Relaxed crystal structures

Pd5BiS2 (I4/mmm), relaxed in r2SCAN+rVV10:
{"group": "I4/mmm", "cell": {"a": 4.152, "c": 16.5}, "sites": [["Bi", "2a", 0, 0, 0], ["Pd", "2b", 0, 0, 0.5], ["Pd", "8g", 0, 0.5, 0.1216], ["S", "4e", 0, 0, 0.3113]]}

Pd4Pt4Bi (I4/mmm), relaxed in r2SCAN+rVV10:
{"group": "I4/mmm", "cell": {"a": 8.461, "c": 3.964}, "sites": [["Bi", "2a", 0, 0, 0], ["Pd", "8h", 0.3307, 0.3307, 0], ["Pt", "8i", 0.3374, 0, 0]]}

Ag5Bi4S9 (I4/mmm), relaxed in r2SCAN+rVV10:
{"group": "I4/mmm", "cell": {"a": 11.858, "c": 5.514}, "sites": [["Ag", "2a", 0, 0, 0], ["Ag", "8i", 0.3392, 0, 0], ["Bi", "8h", 0.3305, 0.3305, 0], ["S", "2b", 0, 0, 0.5], ["S", "8h", 0.1659, 0.1659, 0], ["S", "8j", 0.1656, 0.5, 0]]}

Na5Bi4S9 (I4/mmm), relaxed in r2SCAN+rVV10:
{"group": "I4/mmm", "cell": {"a": 12.117, "c": 5.613}, "sites": [["Na", "2a", 0, 0, 0], ["Na", "8i", 0.3411, 0, 0], ["Bi", "8h", 0.3317, 0.3317, 0], ["S", "2b", 0, 0, 0.5], ["S", "8h", 0.1716, 0.1716, 0], ["S", "8j", 0.1785, 0.5, 0]]}

Pd8BiS (I4/mmm), relaxed in r2SCAN+rVV10:
{"group": "I4/mmm", "cell": {"a": 4.01, "c": 40.457}, "sites": [["Pd", "4c", 0, 0.5, 0], ["Bi", "4e", 0, 0, 0.0528], ["Pd", "4e", 0, 0, 0.4502], ["Pd", "8g", 0, 0.5, 0.1017], ["Pd", "4e", 0, 0, 0.1483], ["Pd", "4e", 0, 0, 0.3509], ["Pd", "8g", 0, 0.5, 0.1966], ["S", "4e", 0, 0, 0.2748]]}

Pd9S (I4/mmm), no spin, relaxed in r2SCAN+rVV10:
{"group": "I4/mmm", "cell": {"a": 3.899, "c": 40.601}, "sites": [["Pd", "4c", 0, 0.5, 0], ["Pd", "4e", 0, 0, 0.0477], ["Pd", "4e", 0, 0, 0.4528], ["Pd", "8g", 0, 0.5, 0.0953], ["Pd", "4e", 0, 0, 0.1427], ["Pd", "4e", 0, 0, 0.3557], ["Pd", "8g", 0, 0.5, 0.1927], ["S", "4e", 0, 0, 0.276]]}

Li5Bi4S9 (I4/mmm), relaxed in r2SCAN+rVV10:
{"group": "I4/mmm", "cell": {"a": 11.669, "c": 5.489}, "sites": [["Li", "2a", 0, 0, 0], ["Li", "8i", 0.3436, 0, 0], ["Bi", "8h", 0.33, 0.33, 0], ["S", "2b", 0, 0, 0.5], ["S", "8h", 0.1641, 0.1641, 0], ["S", "8j", 0.1657, 0.5, 0]]}

Pd2Pt5Bi (I4/mmm), relaxed in r2SCAN+rVV10:
{"group": "I4/mmm", "cell": {"a": 5.612, "c": 8.131}, "sites": [["Bi", "2a", 0, 0, 0], ["Pt", "2b", 0, 0, 0.5], ["Pd", "4c", 0, 0.5, 0], ["Pt", "8f", 0.25, 0.25, 0.25]]}

Pt7Si2Bi (I4/mmm), relaxed in r2SCAN:
{"group": "I4/mmm", "cell": {"a": 3.986, "c": 20.606}, "sites": [["Bi", "2a", 0, 0, 0], ["Pt", "2b", 0, 0, 0.5], ["Pt", "8g", 0, 0.5, 0.1108], ["Pt", "4d", 0, 0.5, 0.25], ["Si", "4e", 0, 0, 0.3215]]}

Pd4Pt2Au3Bi (I4/mmm), relaxed in r2SCAN+rVV10:
{"group": "I4/mmm", "cell": {"a": 4.011, "c": 40.705}, "sites": [["Pd", "4c", 0, 0.5, 0], ["Bi", "4e", 0, 0, 0.0526], ["Pd", "4e", 0, 0, 0.4504], ["Pd", "8g", 0, 0.5, 0.1013], ["Pt", "4e", 0, 0, 0.1489], ["Pt", "4e", 0, 0, 0.3517], ["Au", "8g", 0, 0.5, 0.1982], ["Au", "4e", 0, 0, 0.2499]]}

Pd4Pt5Bi (I4/mmm), relaxed in r2SCAN+rVV10:
{"group": "I4/mmm", "cell": {"a": 3.993, "c": 39.531}, "sites": [["Pd", "4c", 0, 0.5, 0], ["Bi", "4e", 0, 0, 0.0541], ["Pd", "4e", 0, 0, 0.4484], ["Pd", "8g", 0, 0.5, 0.1047], ["Pt", "4e", 0, 0, 0.1544], ["Pt", "4e", 0, 0, 0.3466], ["Pt", "8g", 0, 0.5, 0.2023], ["Pt", "4e", 0, 0, 0.2497]]}

Ag5Bi4Se4S5 (I4/mmm), relaxed in r2SCAN+rVV10:
{"group": "I4/mmm", "cell": {"a": 11.923, "c": 5.748}, "sites": [["Ag", "2a", 0, 0, 0], ["Ag", "8i", 0.3459, 0, 0], ["Bi", "8h", 0.3324, 0.3324, 0], ["S", "2b", 0, 0, 0.5], ["Se", "8h", 0.1633, 0.1633, 0], ["S", "8j", 0.1665, 0.5, 0]]}

Ag5Bi4Se4S5 (I4/mmm), relaxed in r2SCAN+rVV10:
{"group": "I4/mmm", "cell": {"a": 12.1, "c": 5.559}, "sites": [["Ag", "2a", 0, 0, 0], ["Ag", "8i", 0.3283, 0, 0], ["Bi", "8h", 0.3306, 0.3306, 0], ["S", "2b", 0, 0, 0.5], ["S", "8h", 0.1677, 0.1677, 0], ["Se", "8j", 0.1606, 0.5, 0]]}

Pd4Pt4BiS (I4/mmm), relaxed in r2SCAN:
{"group": "I4/mmm", "cell": {"a": 3.939, "c": 43.54}, "sites": [["Pd", "4c", 0, 0.5, 0], ["Bi", "4e", 0, 0, 0.0517], ["Pd", "4e", 0, 0, 0.4526], ["Pd", "8g", 0, 0.5, 0.0987], ["Pt", "4e", 0, 0, 0.1437], ["Pt", "4e", 0, 0, 0.3542], ["Pt", "8g", 0, 0.5, 0.1917], ["S", "4e", 0, 0, 0.2776]]}

Pd5Pt4Bi (I4/mmm), relaxed in r2SCAN:
{"group": "I4/mmm", "cell": {"a": 4, "c": 39.759}, "sites": [["Pt", "4c", 0, 0.5, 0], ["Pt", "4e", 0, 0, 0.0476], ["Pt", "4e", 0, 0, 0.4514], ["Pd", "8g", 0, 0.5, 0.0972], ["Bi", "4e", 0, 0, 0.1495], ["Pd", "4e", 0, 0, 0.3508], ["Pd", "8g", 0, 0.5, 0.201], ["Pt", "4e", 0, 0, 0.2507]]}

Pd4Pt2Au3Bi (P4mm), relaxed in r2SCAN+rVV10:
{"group": "P4mm", "cell": {"a": 4.032, "c": 20.168}, "sites": [["Pd", "2c", 0.5, 0, 0], ["Bi", "1a", 0, 0, 0.1051], ["Pd", "1b", 0.5, 0.5, 0.0994], ["Pd", "2c", 0.5, 0, 0.203], ["Au", "1a", 0, 0, 0.3025], ["Au", "1b", 0.5, 0.5, 0.3006], ["Au", "2c", 0.5, 0, 0.4058], ["Au", "1a", 0, 0, 0.51], ["Au", "1b", 0.5, 0.5, 0.5091], ["Pt", "2c", 0.5, 0, 0.6091], ["Pt", "1a", 0, 0, 0.7015], ["Pt", "1b", 0.5, 0.5, 0.7031], ["Pd", "2c", 0.5, 0, 0.7971], ["Bi", "1a", 0, 0, 0.8947], ["Pd", "1b", 0.5, 0.5, 0.9]]}

Pd4Pt2Au3Bi (I4/mmm), relaxed in r2SCAN+rVV10:
{"group": "I4/mmm", "cell": {"a": 4.102, "c": 38.955}, "sites": [["Pt", "4c", 0, 0.5, 0], ["Au", "4e", 0, 0, 0.0492], ["Au", "4e", 0, 0, 0.45], ["Pd", "8g", 0, 0.5, 0.0993], ["Bi", "4e", 0, 0, 0.1494], ["Pt", "4e", 0, 0, 0.3495], ["Pd", "8g", 0, 0.5, 0.2007], ["Au", "4e", 0, 0, 0.2504]]}

Pd4Au3Bi (I4/mmm), relaxed in r2SCAN+rVV10:
{"group": "I4/mmm", "cell": {"a": 4.076, "c": 32.256}, "sites": [["Pd", "4c", 0, 0.5, 0], ["Bi", "4e", 0, 0, 0.0649], ["Pd", "4e", 0, 0, 0.4386], ["Pd", "8g", 0, 0.5, 0.1254], ["Au", "4e", 0, 0, 0.1867], ["Au", "4e", 0, 0, 0.3145], ["Au", "4d", 0, 0.5, 0.25]]}

Pd4Pt2Au3Bi (Imm2), relaxed in r2SCAN+rVV10:
{"group": "Imm2", "cell": {"a": 4.016, "b": 4.025, "c": 40.571}, "sites": [["Pd", "2a", 0, 0, 0], ["Pd", "2a", 0, 0, 0.1014], ["Pd", "2a", 0, 0, 0.4018], ["Pd", "2a", 0, 0, 0.6014], ["Pd", "2b", 0, 0.5, 0.5518], ["Pd", "2b", 0, 0.5, 0.6512], ["Pd", "2b", 0, 0.5, 0.7527], ["Pd", "2b", 0, 0.5, 0.8537], ["Pt", "2a", 0, 0, 0.2043], ["Pt", "2a", 0, 0, 0.5002], ["Pt", "2a", 0, 0, 0.7042], ["Pt", "2a", 0, 0, 0.9013], ["Au", "2a", 0, 0, 0.3035], ["Au", "2a", 0, 0, 0.8036], ["Au", "2b", 0, 0.5, 0.2536], ["Au", "2b", 0, 0.5, 0.3538], ["Au", "2b", 0, 0.5, 0.4507], ["Au", "2b", 0, 0.5, 0.9503], ["Bi", "2b", 0, 0.5, 0.0492], ["Bi", "2b", 0, 0.5, 0.1545]]}
